Relaxed structures from a DFT study of Hf(NEtMe)4 adsorbed on amorphous Al2O3 with 7.2 OH per nm²

They can include metastable forms and reference structures, such as a clean host or a free molecule. Learned potentials proposed many of the starting structures, and made any amorphous part.

A slab (Al72C12H60HfN4O122), relaxed in r2SCAN+rVV10 with the first 104 atoms held:
271
Lattice="14.9465 0 0 -0.4733 14.8365 0 0 0 36" pbc="T T F"
H 10.179 3.767 5
H 2.469 11.185 5
H 1.038 0.044 5.199
H 8.275 7.462 5.199
H 3.041 3.541 5.731
H 10.277 10.959 5.731
O 0.355 0.411 5.761
O 10.582 3.503 5.829
O 7.592 7.829 5.761
O 2.872 10.921 5.829
H 12.92 3.476 6.071
H 5.21 10.895 6.071
O 3.419 3.941 6.52
O 10.655 11.36 6.52
H 5.532 0.909 6.611
H 12.769 8.327 6.611
O 12.959 4.206 6.703
H 6.51 6.627 6.696
O 5.249 11.624 6.703
H 13.746 14.045 6.696
O 0.907 3.279 6.923
O 9.609 5.759 6.856
O 8.144 10.697 6.923
O 1.899 13.177 6.856
O 2.869 1.349 7.008
O 5.553 1.782 7.013
O 10.105 8.767 7.008
O 12.79 9.2 7.013
O 9.796 0.95 7.106
Al 0.861 1.464 7.097
Al 9.611 2.621 7.104
O 7.967 3.343 7.13
Al 11.228 4.802 7.081
O 2.086 8.368 7.106
Al 8.097 8.883 7.097
Al 1.901 10.039 7.104
O 0.257 10.761 7.13
Al 3.518 12.22 7.081
O 6.423 5.827 7.281
O 13.659 13.245 7.281
Al 8.091 5.105 7.485
Al 0.382 12.523 7.485
Al 4.02 2.601 7.626
O 11.853 6.381 7.639
Al 11.257 10.019 7.626
O 4.143 13.8 7.639
O 14.057 1.818 7.656
O 6.348 9.236 7.656
Al 2.06 4.405 7.78
Al 10.14 7.227 7.85
Al 9.296 11.824 7.78
Al 2.43 14.646 7.85
Al 14.329 3.701 7.858
Al 6.62 11.12 7.858
O 3.364 5.818 8.201
O 10.601 13.236 8.201
Al 6.812 2.434 8.336
O 10.482 3.667 8.326
Al 14.049 9.853 8.336
O 2.772 11.086 8.326
Al 10.332 0.011 8.432
O 1.192 0.202 8.424
Al 2.622 7.429 8.432
O 8.428 7.62 8.424
O 5.396 3.583 8.509
O 0.506 5.039 8.528
Al 5.085 5.312 8.5
O 12.633 11.001 8.509
O 7.743 12.458 8.528
Al 12.322 12.73 8.5
O 2.82 3.28 8.972
O 10.057 10.698 8.972
Al 12.64 7.015 9.114
Al 4.93 14.433 9.114
O 6.635 0.832 9.174
Al 13.199 1.683 9.16
O 8.344 5.219 9.245
O 13.872 8.251 9.174
Al 5.489 9.102 9.16
O 0.634 12.637 9.245
O 11.574 0.961 9.329
O 3.864 8.38 9.329
O 13.266 3.426 9.36
O 5.556 10.844 9.36
O 3.74 0.205 9.503
O 10.977 7.623 9.503
O 8.234 2.634 9.619
O 0.524 10.053 9.619
Al 7.493 6.851 9.739
O 1.411 7.275 9.674
Al -0.216 14.27 9.739
O 8.648 14.694 9.674
Al 9.451 3.925 9.782
Al 1.741 11.344 9.782
O 5.783 6.028 9.955
O 13.02 13.446 9.955
O 13.334 5.786 10.122
O 5.624 13.205 10.122
Al 0.323 5.853 10.183
Al 7.559 13.271 10.183
O 14.385 0.993 10.252
O 6.675 8.411 10.252
Al 7.978 1.094 10.604
Al 0.268 8.512 10.604
Al 2.665 3.555 10.643
Al 12.508 4.335 10.692
Al 9.871 10.914 10.668
Al 4.811 11.747 10.698
O 10.701 4.448 10.966
O 3.006 11.879 10.955
Al 2.945 0.413 11.087
Al 11.044 0.926 11.069
Al 10.105 7.816 11.058
Al 3.363 8.346 11.092
O 1.125 4.375 11.19
O 8.601 6.827 11.207
O 8.369 11.857 11.177
O 0.912 14.364 11.219
O 9.612 9.416 11.431
O 4.003 4.341 11.507
O 9.547 1.709 11.567
O 2.829 2.101 11.582
O 0.143 6.926 11.616
O 1.858 9.126 11.57
O 11.231 11.683 11.551
O 7.364 14.355 11.613
O 12.365 2.031 11.684
Al 5.186 5.758 11.687
O 4.689 9.451 11.688
Al 12.402 13.166 11.728
O 6.629 1.701 11.77
O 13.888 9.132 11.796
Al 13.966 1.238 11.892
Al 6.307 8.665 11.902
O 10.952 14.354 12.033
O 3.719 6.919 12.071
O 11.346 7.327 12.185
O 3.665 14.601 12.189
O 13.924 12.207 12.302
O 6.627 4.762 12.352
O 12.693 4.514 12.499
O 6.23 7.071 12.533
O 5.016 11.943 12.509
O 13.472 14.497 12.544
Al 7.806 6.264 12.715
Al 0.114 13.715 12.715
Al 5.432 0.774 12.784
Al 6.639 3.102 12.845
Al 10.815 4.796 12.82
Al 12.629 8.287 12.814
Al 13.923 10.56 12.827
Al 7.982 11.26 12.827
Al 3.157 12.294 12.807
Al 0.679 3.855 12.868
O 14.494 2.506 12.968
Al 3.671 3.428 13.046
O 6.84 9.924 12.982
Al 9.473 2.036 13.307
Al 0.32 6.906 13.319
Al 1.794 9.487 13.312
Al 11.046 11.17 13.275
Al 7.589 14.278 13.305
O 9.098 5.138 13.376
O 1.434 12.61 13.356
O 5.056 2.439 13.513
Al 12.571 2.776 13.455
O 12.334 9.973 13.544
Al 4.87 10.199 13.462
O 3.112 10.604 13.541
O 10.802 3.133 13.562
H 8.673 4.233 13.7
H 1.019 11.694 13.672
O 8.07 2.904 13.816
O 2.048 3.133 13.784
O 0.094 5.223 13.789
O 0.4 10.381 13.811
O 9.404 10.63 13.755
O 7.376 12.606 13.79
O 9.507 0.317 13.869
O 3.949 5.08 13.921
Al 3.495 6.979 13.932
O 13.602 7.241 13.913
O 8.56 7.46 13.905
O 1.776 7.764 13.883
Al 10.795 14.381 13.921
O 5.937 14.625 13.919
O 1.31 0.035 13.974
O 11.416 12.724 13.959
Al 13.156 5.45 14.055
Al 5.491 12.838 14.088
O 12.331 1.075 14.231
O 4.593 8.511 14.194
O 11.385 5.733 14.293
O 3.722 13.17 14.344
Al 8.856 9.088 14.526
Al 1.526 1.652 14.651
Al 9.883 6.534 14.813
Al 2.203 13.955 14.848
O 13.122 3.802 14.924
H 3.973 5.03 14.893
O 5.445 11.195 14.947
H 4.807 8.425 15.132
H 12.515 1.115 15.178
O 10.377 8.307 15.187
O 3.059 0.911 15.321
H 13.937 3.428 15.318
H 6.277 10.824 15.309
H 14.113 12.326 15.549
O 3.556 6.693 15.703
H 11.785 12.486 15.712
O 0.34 2.211 15.791
H 11.001 8.623 15.84
O 7.763 9.67 15.757
H 13.544 13.99 15.787
O 10.475 14.349 15.815
H 3.74 1.248 15.902
H 9.625 14.802 15.882
O 9.257 5.953 16.305
H 2.889 7.1 16.253
H 12.864 10.499 16.342
C 13.627 13.007 16.256
O 1.63 13.273 16.326
H 7.524 9.048 16.447
H 10.323 10.617 16.544
H 0.199 1.759 16.624
H 11.037 1.876 16.63
H 9.395 5.045 16.571
H 1.995 12.424 16.574
H 8.825 12.414 16.605
N 12.286 12.505 16.619
H 7.365 13.346 16.932
H 12.457 2.792 17.112
C 12.365 11.112 17.106
H 14.275 13.083 17.124
C 10.982 10.573 17.415
C 8.217 12.833 17.41
C 11.639 2.17 17.491
H 11.031 9.536 17.758
Hf 10.975 13.942 17.901
H 12.991 11.098 18
H 7.806 11.988 17.981
H 11.011 2.82 18.121
N 12.106 1.012 18.244
H 10.504 11.139 18.218
N 8.974 13.748 18.249
H 14.282 2.746 18.438
H 14.849 1.083 18.714
H 7.219 14.74 18.814
C 14.265 1.907 19.136
H 13.692 13.556 19.078
C 8.13 14.328 19.278
H 9.552 1.428 19.446
C 12.839 1.445 19.43
N 11.719 13.047 19.611
H 12.288 2.266 19.914
H 13.552 12.019 19.948
C 13.146 13.041 19.874
H 7.781 13.533 19.96
C 9.294 0.578 20.08
H 12.866 0.626 20.15
H 14.765 2.232 20.051
H 9.933 12.243 20.291
H 10.215 0.207 20.534
H 11.33 11.194 20.534
C 10.988 12.245 20.58
H 13.409 13.555 20.808
H 8.64 0.932 20.879
C 11.106 12.722 22.026
H 10.816 13.771 22.113
H 12.121 12.618 22.409
H 10.451 12.132 22.67

The free adsorbate (C12H32HfN4), relaxed in r2SCAN+rVV10:
49
C12H32HfN4
Hf 0.149 0.018 -0.455
C -3.725 -0.75 0.05
C -2.416 -1.356 -0.446
N -1.623 -0.487 -1.303
C -2.239 -0.18 -2.573
H -3.534 0.179 0.589
H -4.401 -0.533 -0.779
H -4.238 -1.441 0.723
H -2.626 -2.307 -0.965
H -1.807 -1.628 0.433
H -1.537 0.375 -3.197
H -2.521 -1.096 -3.114
H -3.147 0.43 -2.472
C -0.226 0.082 3.567
C 0.514 0.885 2.5
N -0.234 1.063 1.266
C -1.283 2.056 1.378
H -0.448 -0.92 3.192
H -1.167 0.557 3.848
H 0.38 -0.016 4.471
H 0.794 1.869 2.91
H 1.455 0.372 2.273
H -2.029 1.811 2.148
H -1.825 2.148 0.433
H -0.874 3.049 1.625
C 0.818 -3.739 1.218
C 0.934 -3.045 -0.136
N 1.258 -1.633 -0.053
C 2.616 -1.364 0.384
H 0.052 -3.256 1.828
H 1.759 -3.705 1.77
H 0.547 -4.789 1.091
H 1.691 -3.564 -0.745
H -0.016 -3.146 -0.672
H 2.831 -0.289 0.318
H 3.354 -1.875 -0.252
H 2.805 -1.662 1.424
C 1.708 3.563 -1.027
C 0.765 2.639 -1.794
N 1.137 1.233 -1.752
C 2.283 0.909 -2.575
H 1.368 4.6 -1.085
H 2.722 3.523 -1.428
H 1.741 3.267 0.024
H 0.69 2.97 -2.842
H -0.244 2.748 -1.374
H 2.107 1.179 -3.627
H 3.202 1.421 -2.257
H 2.48 -0.165 -2.539
